Relaxed point defects in GaAlO2 (R-3m)

Each is one defect in a periodic cell, named by the atoms that it adds and removes. Nearby atoms may have rearranged, and its site needn't be the most stable one. Unless it was free, the lattice is the bulk crystal's, which may come from another functional.

One Ga vacancy (Al25Ga24O50), relaxed in r2SCAN:
99
Lattice="-7.0027 -4.043 6.0611 0 8.086 6.0611 -7.0027 4.043 -6.0611" pbc="T T T"
O -7.003 4.043 -3.965
Al -8.377 3.25 -3.064
Al -5.629 3.25 -3.064
Al -7.003 5.629 -3.064
O -9.798 2.429 -2.055
O -4.208 2.429 -2.055
O -7.003 7.27 -2.055
O -7.003 2.405 -2.031
O -8.421 4.862 -2.031
O -5.585 4.862 -2.031
Ga -11.124 0 0
Ga -8.363 0 0
Ga -5.642 0 0
Ga -2.882 0 0
Ga -9.848 2.4 -0.01
Ga -7.003 2.432 -0.014
Ga -4.157 2.4 -0.01
Ga -1.441 2.496 0
Ga -8.398 4.849 -0.014
Ga -5.607 4.849 -0.014
Ga -2.821 4.886 0
Ga -4.182 7.243 0
Ga -7.003 7.329 -0.01
Ga -5.562 9.633 0
O -11.199 0.003 2.044
O -2.806 0.003 2.044
O -12.599 2.429 2.044
O -9.801 2.427 2.044
O -7.003 2.427 2.047
O -4.204 2.427 2.044
O -1.406 2.429 2.044
O -8.402 4.851 2.047
O -5.603 4.851 2.047
O -7.003 7.275 2.044
O -8.403 9.697 2.044
O -5.602 9.697 2.044
O -8.399 0.002 2.054
O -5.606 0.002 2.054
O -11.2 4.854 2.054
O -2.805 4.854 2.054
O -9.804 7.273 2.054
O -4.202 7.273 2.054
Al -9.805 -0.811 3.031
Al -7.003 -0.808 3.033
Al -4.2 -0.811 3.031
Al -11.204 1.617 3.029
Al -8.403 1.617 3.031
Al -5.602 1.617 3.031
Al -2.801 1.617 3.029
Al -12.608 4.043 3.031
Al -9.804 4.043 3.031
Al -7.003 4.043 3.031
Al -4.202 4.043 3.031
Al -1.397 4.043 3.031
Al -11.204 6.469 3.033
Al -8.403 6.469 3.031
Al -5.602 6.469 3.031
Al -2.801 6.469 3.033
Al -9.805 8.897 3.031
Al -7.003 8.894 3.029
Al -4.2 8.897 3.031
O -8.403 -1.611 4.017
O -5.602 -1.611 4.017
O -9.804 0.813 4.007
O -7.003 0.811 4.017
O -4.202 0.813 4.007
O -11.2 3.232 4.007
O -8.402 3.235 4.014
O -5.603 3.235 4.014
O -2.805 3.232 4.007
O -12.599 5.657 4.017
O -9.801 5.659 4.017
O -7.003 5.659 4.014
O -4.204 5.659 4.017
O -1.406 5.657 4.017
O -11.199 8.083 4.017
O -8.399 8.084 4.007
O -5.606 8.084 4.007
O -2.806 8.083 4.017
Ga -5.562 -1.547 6.061
Ga -7.003 0.757 6.071
Ga -4.182 0.843 6.061
Ga -8.398 3.237 6.075
Ga -5.607 3.237 6.075
Ga -2.821 3.2 6.061
Ga -1.441 5.59 6.061
Ga -9.848 5.686 6.071
Ga -7.003 5.654 6.075
Ga -4.157 5.686 6.071
O -7.003 0.816 8.116
O -8.421 3.224 8.092
O -5.585 3.224 8.092
O -9.798 5.657 8.116
O -7.003 5.681 8.092
O -4.208 5.657 8.116
Al -7.003 2.457 9.125
Al -8.377 4.836 9.125
Al -5.629 4.836 9.125
O -7.003 4.043 10.026
